Relaxed structures from a DFT study of these cases:
- an O vacancy with added H near the interface of amorphous HfO2 on amorphous InGa3Zn2O8
- an O vacancy near the interface of amorphous HfO2 on amorphous InGa3Zn2O8

They can include metastable forms and reference structures, such as a clean host or a free molecule. Learned potentials proposed many of the starting structures, and made any amorphous part.

A periodic cell (Ga30HHf40In10O159Zn20, charge +3), relaxed in r2SCAN:
260
Lattice="11 0 0 0 11 0 0 0 25.96" pbc="T T T"
Ga 0.852 4.869 0.169
O 0.591 1.346 0.383
Ga 1.79 9.355 0.526
O 4.479 5.742 0.746
O 4.294 10.977 0.673
Zn 4.732 1.893 0.922
O 0.493 8.072 0.855
O 3.418 8.448 0.925
O 10.247 5.843 0.957
In 9.725 2.421 1.069
O 7.673 9.96 1.315
Zn 7.242 0.827 1.709
O 1.788 5.505 1.695
O 7.145 5.813 1.666
Zn 7.044 7.942 1.731
In 9.763 9.805 1.796
O 1.022 10.364 1.919
Zn 5.635 4.561 1.996
Ga 1.383 1.282 2.107
O 3.128 2.03 2.145
O 6.168 2.601 2.121
Ga 4.498 9.742 2.088
Ga 0.478 6.771 2.284
O 8.969 7.771 2.3
O 0.583 3.018 2.445
In 3.44 6.749 2.436
O 9.312 0.854 2.484
Ga 8.865 5.62 2.455
O 8.96 3.728 2.578
Zn 2.532 3.83 2.707
O 5.242 8.033 2.85
O 5.773 0.021 3.034
O 1.683 7.819 3.221
O 4.187 4.819 3.379
Zn 7.515 2.92 3.494
O 3.328 10.149 3.467
Zn 4.033 1.006 3.606
O 10.515 5.832 3.589
Ga 1.483 9.643 3.683
Ga 0.063 4.072 3.904
O 1.147 0.717 4.048
O 10.325 9.567 3.975
O 8.053 6.044 4.216
In 9.052 7.888 4.434
In 10.07 0.762 4.479
Ga 6.729 10.558 4.51
O 1.778 4.366 4.648
Ga 5.48 7.718 4.682
O 3.537 6.882 4.825
O 7.076 8.791 4.797
O 8.053 0.791 5.029
O 10.221 2.962 5.126
O 6.652 3.443 5.085
Ga 3.439 5.005 5.127
O 3.631 1.967 5.207
Ga 7.253 5.09 5.506
O 1.69 9.412 5.61
O 5.853 6.25 5.775
O 5.86 0.233 6.029
In 1.948 0.972 5.971
Zn 5.243 2.447 5.952
Ga 2.773 8.022 6.038
O 4.585 8.631 6.323
O 9.742 7.778 6.438
O 10.718 0.155 6.503
Zn 0.006 9.213 6.573
Ga 7.581 0.998 6.83
Ga 10.553 3.155 6.903
O 3.494 4.738 7.005
O 8.207 5.04 7.13
Ga 4.777 10.277 7.13
O 1.089 2.244 7.373
Zn 5.508 7.166 7.378
O 3.134 0.018 7.483
O 6.371 2.253 7.547
Zn 1.687 5.36 7.547
O 9.123 2.141 7.64
Ga 8.911 6.675 7.605
O 1.998 7.335 7.58
O 10.921 4.689 7.9
O 8.332 10.609 7.91
Ga 10.024 0.452 8.232
O 7.309 7.527 8.261
In 7.727 3.561 8.624
O 0.44 9.925 8.716
O 5.753 10.181 8.665
Ga 4.159 4.687 8.857
O 4.484 6.708 8.904
Ga 7.431 9.307 8.872
Zn 1.91 2.616 9.012
Ga 2.259 10.425 8.98
Zn 5.47 1.534 9.13
O 3.862 2.858 9.211
O 9.829 6.564 9.228
Ga 2.677 7.343 9.383
O 6.058 4.677 9.478
O 2.446 5.434 9.655
O 3.363 9.122 9.662
Ga 10.552 4.853 9.821
H 9.381 7.116 9.895
O 9.87 0.737 10.089
O 2.049 0.869 10.084
O 7.136 2.081 10.088
In 6.188 6.642 10.158
O 9.028 8.857 10.219
Ga 10.865 8.996 10.236
O 8.923 4.062 10.35
O 0.763 3.385 10.394
O 6.536 8.719 10.529
O 1.217 7.785 10.579
Ga 4.881 9.78 10.637
O 4.949 0.604 10.713
Ga 8.295 1.016 11.025
Zn 0.538 0.657 11.191
In 3.548 1.909 11.316
Zn 7.216 3.534 11.505
Ga 1.825 4.776 11.481
O 0.001 5.391 11.607
O 3.5 3.939 11.712
Ga 7.984 8.962 11.785
O 5.078 6.627 11.864
O 0.273 9.741 11.93
In 10.166 3.237 12.164
O 7.739 10.709 12.219
O 4.683 9.375 12.401
O 8.282 2.15 12.516
Ga 1.208 8.034 12.511
Ga 4.663 5.027 12.568
O 10.924 1.376 12.827
O 2.173 6.335 12.819
O 2.809 0.9 12.945
O 6.22 4.148 12.926
O 7.696 7.723 13.023
O 1.243 3.713 13.203
Zn 5.753 7.96 13.205
O 10.651 7.492 13.428
Zn 10.452 10.471 13.52
Zn 3.564 10.185 13.656
O 9.655 4.334 13.83
Hf 0.251 5.593 13.846
O 2.182 8.644 14.043
Hf 1.552 1.94 14.123
Hf 7.408 0.885 14.154
O 4.324 5.253 14.4
Zn 8.929 7.367 14.54
O 5.712 2.078 14.704
O 8.967 10.739 14.711
Hf 3.211 6.95 14.751
O 4.977 7.958 14.947
Hf 5.824 4.075 15.061
O 0.642 10.959 15.054
O 1.658 5.692 15.347
O 6.158 10.652 15.253
O 8.434 2.191 15.354
O 2.975 2.451 15.486
O 3.369 10.575 15.536
O 7.393 5.135 15.592
O 10.102 6 15.622
O 0.283 2.387 15.664
Hf 9.211 4.114 15.873
Hf 9.957 0.925 16.113
Hf 4.594 1.044 16.129
O 7.982 8.036 16.051
Hf 1.592 9.518 16.166
Hf 6.173 8.919 16.459
O 2.721 7.716 16.601
O 0.032 8.168 16.675
O 5.429 3.981 17.009
Hf 1.822 3.068 17.15
O 10.981 4.194 17.109
Hf 0.723 6.273 17.102
O 5.497 7.223 17.535
O 10.166 10.437 17.464
O 5.952 1.24 17.599
O 8.446 4.306 17.727
Hf 9.16 8.548 17.708
Hf 6.857 5.662 17.818
O 3.505 1.936 17.872
O 9.517 1.886 17.87
O 7.514 9.742 17.897
O 2.171 10.143 17.887
O 2.217 4.886 18.009
O 4.957 9.75 17.952
O 1.048 1.816 18.496
Hf 3.695 8.117 18.46
O 8.261 6.902 18.625
Hf 5.281 2.881 18.803
Hf 10.063 3.694 18.937
O 10.763 5.822 18.916
O 1.661 7.553 18.971
Hf 10.062 0.447 19.245
Hf 6.408 10.979 19.227
Hf 2.677 0.553 19.313
O 6.081 4.803 19.421
O 10.141 8.506 19.518
O 3.846 6.502 19.683
O 6.918 2.131 19.786
Hf 1.783 5.662 19.934
O 4.627 0.975 19.981
O 3.243 9.462 20.092
O 8.358 10.849 20.12
O 0.772 10.84 20.162
O 0.742 3.929 20.314
O 8.852 4.581 20.274
O 9.872 2.116 20.442
O 4.186 3.48 20.423
Hf 9.465 6.558 20.442
Hf 0.969 8.822 20.513
O 6.13 9.787 20.928
O 2.36 1.644 21.117
Hf 4.737 5.357 21.189
Hf 7.599 3.295 21.281
O 0.405 6.838 21.263
O 8.042 7.724 21.3
Hf 0.555 2.313 21.538
O 2.655 5.632 21.752
Hf 8.091 9.667 21.804
Hf 4.361 9.077 21.866
O 10.265 9.504 21.926
Hf 4.207 2.04 21.992
O 6.632 4.935 21.987
O 5.287 7.215 22.02
O 2.272 8.477 22.151
O 6.222 2.171 22.495
O 9.139 5.767 22.484
O 4.218 10.994 22.521
O 8.709 2.829 22.91
O 4.225 3.992 22.888
Hf 7.23 6.715 22.939
O 0.486 3.501 23.131
Hf 1.615 6.802 23.077
O 0.427 0.958 23.224
O 7.171 8.746 23.474
O 8.657 10.792 23.495
Hf 10.649 10.179 23.738
Hf 9.662 4.391 23.846
O 3.167 1.746 24.032
O 0.318 8.234 23.981
O 4.251 8.943 24.014
Hf 7.107 2.216 24.389
O 3.071 6.369 24.415
O 0.292 5.816 24.515
O 5.759 5.977 24.46
Hf 3.92 10.885 24.553
O 6.06 0.339 24.689
Hf 1.262 2.193 24.667
O 8.434 6.65 24.747
Hf 4.117 4.489 24.768
O 8.033 3.948 25.029
O 1.913 10.33 24.956
Hf 7.477 9.97 25.138
Hf 4.604 7.469 25.338
O 5.423 3.033 25.396
Hf 10.167 7.377 25.395
O 10.661 3.514 25.525
O 2.315 3.835 25.486
O 9.588 9.44 25.511
Zn 7.181 5.488 25.761
O 8.188 1.307 25.904
O 6.247 8.412 25.954

A periodic cell (Ga30HHf40In10O159Zn20, charge +3), relaxed in r2SCAN:
260
Lattice="11 0 0 0 11 0 0 0 25.96" pbc="T T T"
O 6.308 8.407 0.004
Ga 0.883 4.881 0.189
O 0.571 1.312 0.343
Ga 1.819 9.365 0.565
O 4.506 5.755 0.749
O 4.318 10.985 0.676
O 0.542 8.069 0.851
O 3.456 8.465 0.934
Zn 4.759 1.896 0.963
O 10.277 5.873 0.961
In 9.706 2.444 1.052
O 7.691 9.969 1.348
O 1.814 5.531 1.7
O 7.168 5.855 1.694
Zn 7.266 0.845 1.753
Zn 7.069 7.976 1.778
In 9.772 9.834 1.831
O 1.023 10.389 1.948
Zn 5.669 4.581 2.013
Ga 1.364 1.298 2.085
O 3.12 2.023 2.131
O 6.219 2.629 2.139
Ga 4.512 9.768 2.108
Ga 0.5 6.797 2.303
O 0.566 3.021 2.364
In 3.459 6.773 2.445
O 9.003 7.799 2.361
O 9.303 0.903 2.503
Ga 8.884 5.695 2.499
O 9 3.792 2.58
Zn 2.538 3.831 2.66
O 5.262 8.066 2.865
O 5.764 0.056 3.031
O 1.69 7.875 3.213
O 4.202 4.809 3.346
Zn 7.568 2.983 3.518
O 3.33 10.175 3.478
Zn 3.98 1.02 3.642
O 10.54 5.85 3.596
Ga 1.478 9.7 3.729
Ga 0.012 4.056 3.823
O 10.3 9.648 3.992
O 1.154 0.789 4.099
O 8.085 6.106 4.27
In 10.063 0.778 4.518
O 1.757 4.299 4.542
In 9.068 7.959 4.518
Ga 6.701 10.584 4.512
Ga 5.479 7.755 4.704
O 3.528 6.863 4.758
O 7.074 8.833 4.82
O 8.033 0.801 5.056
O 10.151 2.954 5.052
O 6.712 3.509 5.113
Ga 3.394 4.982 5.054
O 3.625 2.131 5.161
Ga 7.251 5.183 5.562
O 1.645 9.396 5.592
O 5.826 6.302 5.805
Zn 5.244 2.565 5.894
Ga 2.754 8.027 5.936
O 5.765 0.284 5.986
In 1.887 1.35 6.012
O 4.541 8.665 6.269
O 9.772 7.892 6.499
O 10.807 0.281 6.643
Zn 0.101 9.271 6.748
Ga 7.443 1.03 6.81
Ga 10.356 3.387 6.812
O 3.397 4.8 6.91
Ga 4.642 10.331 7.077
O 8.183 5.082 7.176
O 1.001 2.689 7.33
O 3.016 0.143 7.418
O 10.713 5.102 7.39
Zn 1.571 5.43 7.404
Zn 5.536 7.231 7.425
O 6.276 2.284 7.543
O 1.996 7.397 7.507
O 9.033 2.272 7.646
Ga 9.351 6.507 7.609
O 8.231 10.689 7.888
Ga 9.867 0.615 8.197
O 7.405 7.462 8.255
In 7.59 3.673 8.624
O 5.671 10.061 8.561
Ga 4.023 4.685 8.707
Ga 7.362 9.251 8.74
O 0.438 9.694 8.773
Ga 2.129 10.546 8.924
O 4.505 6.838 8.977
Zn 5.372 1.709 9.117
O 5.817 4.669 9.126
Zn 1.455 2.838 9.16
O 3.576 2.887 9.157
Ga 2.777 7.483 9.215
O 2.349 5.418 9.419
O 10.085 6.8 9.355
O 3.267 9.282 9.596
O 1.766 1.009 10.01
In 6.456 6.474 10.032
Ga 10.871 8.404 10.046
O 9.722 0.606 10.084
O 7.082 2.315 10.14
O 10.774 3.378 10.148
Ga 10.109 5.152 10.246
O 9.027 9.195 10.183
H 9.346 10.171 10.163
O 8.239 4.938 10.424
O 4.812 0.637 10.539
O 6.536 8.703 10.457
Ga 4.87 9.794 10.504
O 1.475 7.573 10.658
Ga 8.17 1.166 10.989
In 3.444 2.05 11.15
Zn 0.455 0.338 11.193
Ga 2.01 5.441 11.276
O 3.328 4.135 11.632
O 0.2 5.345 11.719
Ga 7.838 9.11 11.738
Zn 7.415 3.773 11.83
O 0.152 9.482 11.797
O 5.526 6.354 11.854
O 7.525 10.865 12.147
In 10.477 2.986 12.335
O 4.655 9.279 12.275
O 8.476 2.203 12.482
Ga 4.735 4.882 12.533
Ga 1.256 8.1 12.586
O 3.047 0.998 12.824
O 0.192 1.11 12.927
O 2.269 6.441 12.864
O 5.954 3.61 13.005
O 7.784 7.927 13.048
Zn 5.782 7.868 13.089
O 1.215 3.55 13.476
O 10.758 7.426 13.493
Zn 3.639 10.219 13.547
Zn 10.39 10.293 13.474
O 9.6 4.335 13.701
Hf 0.296 5.476 13.881
Hf 7.392 0.898 14.129
O 2.268 8.699 14.077
Hf 1.938 1.832 14.27
O 4.303 5.276 14.301
Zn 9.089 7.546 14.506
O 8.863 10.699 14.631
Hf 3.247 6.945 14.742
O 5.042 7.893 14.863
O 5.768 1.876 15.01
O 0.318 10.474 15.122
Hf 5.331 3.809 15.24
O 6.187 10.48 15.182
O 8.595 2.15 15.283
O 1.69 5.699 15.334
O 3.048 10.985 15.287
O 3.22 2.867 15.477
O 7.07 4.891 15.565
O 10.06 5.92 15.585
Hf 8.929 4.165 15.722
O 0.731 1.842 15.893
Hf 9.99 0.801 16.088
O 8.091 7.966 16.061
Hf 1.576 9.413 16.183
Hf 4.739 0.58 16.333
Hf 6.235 8.748 16.369
O 2.76 7.687 16.599
O 0.025 8.077 16.779
O 10.99 4.023 16.945
Hf 0.647 6.135 17.048
Hf 1.906 2.992 17.211
O 5.298 3.993 17.215
O 4.74 9.767 17.392
O 9.979 10.381 17.535
O 5.517 7.189 17.56
O 6.077 1.161 17.73
O 8.443 4.288 17.667
Hf 9.116 8.483 17.801
O 3.548 1.77 17.856
O 9.605 1.838 17.851
Hf 6.799 5.551 17.876
O 2.134 10.18 17.861
O 2.169 4.858 18
O 7.361 9.578 18.015
Hf 3.702 8.065 18.445
O 1.098 1.832 18.679
O 8.212 6.817 18.67
Hf 5.305 2.785 18.895
Hf 10.101 3.643 18.85
O 10.758 5.76 18.863
O 1.717 7.569 19.045
Hf 10.195 0.471 19.248
Hf 6.603 0.022 19.38
Hf 2.728 0.496 19.362
O 6.151 4.702 19.529
O 3.883 6.407 19.635
O 10.125 8.395 19.578
O 7.009 2.093 19.868
Hf 1.812 5.656 19.926
O 4.705 0.95 20.024
O 3.528 9.451 19.993
O 8.874 4.505 20.204
O 0.855 10.736 20.17
O 8.505 10.814 20.16
O 0.749 3.953 20.317
Hf 9.463 6.462 20.442
O 9.914 2.105 20.461
O 4.177 3.441 20.453
Hf 0.902 8.75 20.567
O 6.25 9.81 21.02
O 2.394 1.602 21.156
Hf 4.755 5.324 21.213
Hf 7.66 3.312 21.331
O 0.408 6.763 21.288
O 8.105 7.686 21.339
Hf 0.603 2.357 21.533
O 2.691 5.62 21.746
Hf 4.436 9.066 21.863
Hf 8.199 9.626 21.868
Hf 4.226 2.024 22.05
O 6.639 4.911 22.044
O 5.335 7.199 22.004
O 10.34 9.471 21.981
O 2.34 8.445 22.077
O 9.132 5.659 22.431
O 6.241 2.168 22.523
O 4.237 10.973 22.533
O 4.241 3.99 22.918
O 8.716 2.832 22.982
Hf 7.27 6.683 22.951
O 0.495 3.513 23.145
Hf 1.671 6.787 23.084
O 0.47 0.964 23.224
O 7.277 8.708 23.527
O 8.734 10.778 23.529
Hf 10.732 10.191 23.795
Hf 9.664 4.412 23.91
O 3.193 1.731 24.05
O 0.395 8.234 23.995
O 4.295 8.927 24.017
Hf 7.115 2.208 24.419
O 3.127 6.371 24.413
O 0.344 5.817 24.516
O 5.815 5.98 24.486
Hf 3.943 10.866 24.566
O 6.083 0.319 24.68
Hf 1.278 2.208 24.668
O 8.544 6.511 24.707
Hf 4.148 4.495 24.803
O 1.932 10.309 24.97
O 8.076 3.894 25.144
Hf 7.523 9.988 25.171
O 5.439 3.026 25.421
Hf 10.223 7.379 25.399
Hf 4.659 7.474 25.361
O 10.703 3.526 25.544
O 2.348 3.838 25.508
O 9.63 9.424 25.542
Zn 7.227 5.478 25.797
O 8.198 1.252 25.907

A periodic cell (Ga30HHf40In10O159Zn20, charge +3), relaxed in r2SCAN:
260
Lattice="11 0 0 0 11 0 0 0 25.96" pbc="T T T"
O 6.212 8.427 0.005
Ga 0.816 4.92 0.118
O 0.589 1.44 0.506
Ga 1.781 9.407 0.549
O 4.363 10.958 0.672
O 4.464 5.74 0.806
Zn 4.816 1.863 0.929
O 10.217 5.873 0.922
O 0.424 8.167 0.857
O 3.391 8.47 0.949
In 9.695 2.445 1.065
O 7.678 9.977 1.3
O 1.771 5.638 1.588
Zn 7.265 0.839 1.725
O 7.138 5.824 1.685
Zn 7.061 7.969 1.732
In 9.768 9.818 1.801
Zn 5.63 4.566 2.034
O 1.032 10.401 1.951
O 3.188 1.994 2.107
Ga 4.524 9.781 2.122
Ga 1.415 1.324 2.2
O 6.174 2.641 2.167
Zn 2.632 3.881 2.171
Ga 0.445 6.839 2.238
O 8.985 7.798 2.295
O 9.342 0.863 2.482
Ga 8.859 5.6 2.46
In 3.43 6.821 2.472
O 0.792 3.165 2.572
O 8.953 3.712 2.577
O 5.278 8.088 2.862
O 5.794 0.061 3.044
O 1.651 7.844 3.231
O 3.955 4.796 3.348
O 10.517 5.874 3.543
O 3.345 10.189 3.492
Zn 7.54 2.873 3.589
Zn 4.093 1.076 3.662
Ga 1.495 9.674 3.687
Ga 0.171 4.179 3.972
O 10.309 9.591 4.012
O 1.136 0.747 4.068
O 8.1 6.057 4.223
In 9.104 7.88 4.437
In 10.06 0.792 4.5
Ga 6.755 10.624 4.527
Ga 5.571 7.801 4.702
O 3.616 6.96 4.785
O 7.17 8.865 4.776
O 8.013 0.972 4.954
O 10.288 3.003 5.095
O 6.612 3.536 5.097
Ga 3.326 5.094 5.091
O 1.475 4.935 5.182
O 3.624 1.971 5.259
Ga 7.281 5.145 5.541
O 1.694 9.427 5.59
O 5.946 6.366 5.771
O 5.88 0.244 6.047
In 1.961 0.96 5.997
Ga 2.882 8.126 5.998
Zn 5.051 2.882 6.127
O 10.029 7.509 6.418
O 4.665 8.644 6.396
O 10.737 0.157 6.501
Zn 0.713 6.111 6.559
Zn 0.028 9.213 6.603
O 3.965 4.513 6.723
Ga 7.482 1.144 6.776
Ga 10.582 3.223 6.878
O 8.156 5.143 7.204
Ga 4.788 10.331 7.168
O 1.088 2.291 7.364
Zn 5.49 7.064 7.443
O 9.121 2.19 7.548
O 2.062 7.292 7.45
O 3.071 10.908 7.472
O 6.341 2.397 7.579
O 10.853 4.835 7.746
Ga 8.939 6.729 7.775
O 8.26 10.683 7.772
Ga 9.933 0.442 8.169
O 7.308 7.629 8.191
Ga 3.583 4.603 8.533
In 7.842 3.608 8.642
O 0.334 9.68 8.637
O 5.75 10.326 8.717
Ga 7.4 9.39 8.845
O 4.459 6.309 8.925
Ga 2.165 10.146 8.906
Zn 1.828 2.345 9.048
O 3.791 2.878 9.101
Zn 5.467 1.626 9.176
O 10.031 6.851 9.284
Ga 2.63 7.211 9.309
O 2.071 5.359 9.528
O 3.453 8.937 9.483
H 10.094 2.825 9.649
Ga 10.98 5.24 9.639
O 9.721 3.681 9.932
O 1.988 0.552 10.024
O 9.908 0.915 9.987
Ga 10.642 8.555 10.045
O 7.174 2.155 10.075
O 7.151 4.901 10.139
O 8.878 9.231 10.127
In 6.175 6.641 10.252
O 6.429 8.714 10.496
O 1.285 7.758 10.564
Ga 4.822 9.846 10.58
O 4.814 0.689 10.7
O 1.346 2.95 10.812
Ga 8.323 1.067 10.993
Zn 0.475 0.372 11.15
In 3.308 1.921 11.284
O 0.113 5.186 11.537
Zn 7.199 3.597 11.596
O 3.686 3.98 11.669
Ga 1.944 4.623 11.666
Ga 7.898 9.078 11.707
O 0.031 9.532 11.846
O 5.044 6.637 11.946
In 10.35 3.165 12.147
O 7.622 10.83 12.189
O 4.618 9.393 12.339
O 8.399 2.254 12.429
Ga 1.149 7.991 12.473
Ga 4.76 5.022 12.659
O 10.983 1.251 12.802
O 2.142 6.275 12.856
O 2.837 0.864 12.984
O 7.685 7.873 12.998
O 6.274 4.122 13.121
Zn 5.733 8.04 13.18
O 1.323 3.663 13.358
O 10.618 7.366 13.392
Zn 10.405 10.385 13.486
Zn 3.523 10.142 13.638
O 9.733 4.233 13.854
Hf 0.27 5.532 13.91
O 2.128 8.604 14.006
Hf 7.361 0.884 14.146
Hf 1.56 1.815 14.171
O 4.28 5.222 14.467
Zn 8.943 7.437 14.483
Hf 3.192 6.941 14.742
O 8.914 10.734 14.673
O 5.68 2.043 14.792
O 4.96 7.953 14.93
O 0.57 10.858 15.041
Hf 5.75 4.032 15.161
O 6.15 10.624 15.242
O 8.417 2.181 15.349
O 1.658 5.689 15.396
O 2.99 2.386 15.53
O 3.312 10.527 15.521
O 10.076 5.977 15.636
O 7.333 5.106 15.681
O 0.334 2.255 15.752
Hf 9.148 4.122 15.875
O 7.995 8.031 16.026
Hf 9.912 0.884 16.109
Hf 4.559 0.96 16.169
Hf 1.565 9.482 16.183
Hf 6.166 8.878 16.436
O 2.731 7.718 16.603
O 0.014 8.129 16.7
O 5.383 4.004 17.125
O 10.953 4.154 17.095
Hf 0.689 6.231 17.125
Hf 1.805 3.017 17.172
O 10.115 10.405 17.471
O 5.939 1.23 17.619
O 5.509 7.207 17.558
Hf 9.136 8.514 17.713
O 8.438 4.272 17.776
O 3.48 1.886 17.907
O 9.506 1.854 17.878
Hf 6.84 5.612 17.88
O 7.476 9.691 17.904
O 4.912 9.758 17.881
O 2.109 10.151 17.899
O 2.185 4.842 18.034
Hf 3.7 8.087 18.456
O 1.026 1.823 18.573
O 8.252 6.872 18.646
Hf 5.249 2.842 18.847
Hf 10.066 3.662 18.949
O 10.757 5.782 18.943
O 1.666 7.52 18.978
Hf 10.057 0.43 19.25
Hf 6.398 10.96 19.215
Hf 2.658 0.527 19.342
O 6.128 4.733 19.524
O 10.137 8.468 19.521
O 3.857 6.459 19.675
O 6.903 2.098 19.805
Hf 1.782 5.63 19.947
O 4.612 0.959 20.005
O 3.252 9.438 20.081
O 8.341 10.822 20.101
O 0.757 10.81 20.19
O 8.879 4.564 20.322
O 0.733 3.918 20.371
O 9.872 2.088 20.451
O 4.142 3.473 20.451
Hf 9.457 6.548 20.467
Hf 0.96 8.794 20.497
O 6.1 9.764 20.902
O 2.345 1.602 21.159
Hf 4.724 5.351 21.22
Hf 7.551 3.321 21.261
O 0.398 6.829 21.282
O 8.015 7.71 21.314
Hf 0.549 2.29 21.558
O 2.654 5.65 21.77
Hf 8.05 9.661 21.791
Hf 4.347 9.076 21.877
O 10.215 9.482 21.922
Hf 4.188 2.036 22.016
O 6.611 4.946 22.048
O 5.252 7.212 22.043
O 2.261 8.492 22.146
O 6.199 2.189 22.502
O 9.122 5.796 22.539
O 4.225 10.991 22.544
O 8.699 2.826 22.877
O 4.2 3.995 22.913
Hf 7.201 6.731 22.969
Hf 1.616 6.824 23.085
O 0.528 3.473 23.167
O 0.392 0.96 23.277
O 7.084 8.778 23.45
O 8.61 10.802 23.472
Hf 10.593 10.182 23.715
Hf 9.681 4.352 23.803
O 0.339 8.271 24.003
O 4.194 8.939 24.045
O 3.173 1.763 24.056
Hf 7.109 2.237 24.378
O 0.257 5.837 24.48
O 5.725 5.977 24.502
O 3.042 6.35 24.453
Hf 3.933 10.893 24.573
O 6.064 0.367 24.685
Hf 1.271 2.156 24.723
Hf 4.117 4.489 24.788
O 8.355 6.786 24.786
O 8.044 3.991 24.992
O 1.915 10.44 25.019
Hf 7.449 9.964 25.127
O 5.442 3.049 25.407
Hf 10.135 7.406 25.378
Hf 4.57 7.476 25.374
O 10.657 3.524 25.522
O 9.554 9.47 25.476
O 2.325 3.817 25.606
Zn 7.193 5.509 25.774
O 8.179 1.351 25.912
